Relaxed structures: P4/nmm BiOI(001) on Cmc21 Ca3Ti2O7(100)

2 cells of BiOI(001) on 1 of Ca3Ti2O7(100), with [1-10] along [010]; the film is strained by −3.8% and −4.4% in the plane and +7.2% along its normal. The learned potential PET-MAD placed the film on the substrate, for up to three pairs of terminations. DFT then relaxed up to 6 Å on each side of the interface, with the rest of the substrate held and the rest of the film rigid, and the same atoms of each slab alone.

The interface (8 Bi, 12 Ca, 8 I, 36 O and 8 Ti atoms), relaxed in r2SCAN+rVV10:
72
Lattice="5.3996 0 0 0 5.4357 0 0 0 50.4" pbc="T T F"
O 3.705 0.065 6.858
O 1.698 2.784 6.857
Ca 1.457 0.459 7.069
Ca 3.951 3.181 7.069
O 5.151 1.801 8.48
O 0.252 4.52 8.481
Ti 4.054 0.261 8.713
Ti 1.35 2.978 8.712
O 2.455 1.294 9.014
O 2.946 4.013 9.015
Ca 1.363 0.009 10.676
O 4.432 0.291 10.661
Ca 4.04 2.73 10.677
O 0.969 3.008 10.662
O 2.491 1.343 12.285
O 2.909 4.061 12.285
Ti 4.052 0.228 12.58
Ti 1.348 2.946 12.58
O 5.189 1.768 12.818
O 0.211 4.486 12.818
Ca 1.393 0.407 14.292
Ca 4.006 3.125 14.292
O 3.713 0.103 14.486
O 1.687 2.821 14.486
O 1.013 0.103 16.519
O 4.387 2.821 16.519
Ca 4.093 0.407 16.713
Ca 1.306 3.125 16.713
O 2.489 1.768 18.188
O 2.911 4.486 18.188
Ti 1.352 0.228 18.425
Ti 4.048 2.946 18.425
O 5.191 1.343 18.72
O 0.209 4.061 18.72
Ca 4.065 0.005 20.333
O 1.734 0.293 20.35
Ca 1.334 2.723 20.333
O 3.665 3.011 20.35
O 5.155 1.306 21.986
O 0.243 4.024 21.987
Ti 1.352 0.272 22.297
Ti 4.049 2.989 22.296
O 2.446 1.818 22.527
O 2.952 4.536 22.527
Ca 4.142 0.478 23.938
Ca 1.258 3.197 23.938
O 1 0.073 24.154
O 4.398 2.791 24.153
I 1.277 2.199 27.186
I 3.972 4.917 27.183
Bi 3.97 2.185 29.109
Bi 1.275 4.903 29.108
O 2.624 0.841 30.384
O 5.323 0.84 30.386
O 2.623 3.559 30.384
O 5.324 3.559 30.385
Bi 1.274 2.2 31.665
Bi 3.974 4.918 31.665
I 3.972 2.195 33.616
I 1.272 4.913 33.616
I 1.272 2.197 37.047
I 3.971 4.915 37.047
Bi 3.969 2.198 38.998
Bi 1.269 4.916 38.998
O 2.62 0.836 40.276
O 5.32 0.838 40.279
O 2.62 3.556 40.279
O 5.32 3.554 40.276
Bi 1.272 2.197 41.56
Bi 3.971 4.915 41.56
I 3.971 2.192 43.498
I 1.271 4.91 43.498

The strained slab of P4/nmm BiOI(001) alone (8 Bi, 8 I and 8 O atoms), relaxed in r2SCAN+rVV10:
24
Lattice="5.3996 0 0 0 5.4357 0 0 0 30.24" pbc="T T F"
I 1.275 2.227 6.952
I 3.976 4.944 6.952
Bi 3.974 2.231 8.893
Bi 1.274 4.948 8.893
O 2.622 0.869 10.175
O 5.322 0.869 10.177
O 2.621 3.586 10.177
O 5.322 3.587 10.176
Bi 1.273 2.232 11.455
Bi 3.973 4.95 11.455
I 3.971 2.227 13.407
I 1.271 4.945 13.407
I 1.27 2.229 16.837
I 3.97 4.947 16.837
Bi 3.967 2.23 18.789
Bi 1.268 4.948 18.789
O 2.619 0.868 20.066
O 5.318 0.87 20.069
O 2.619 3.587 20.069
O 5.319 3.585 20.066
Bi 1.27 2.229 21.35
Bi 3.97 4.947 21.35
I 3.97 2.224 23.288
I 1.27 4.942 23.288
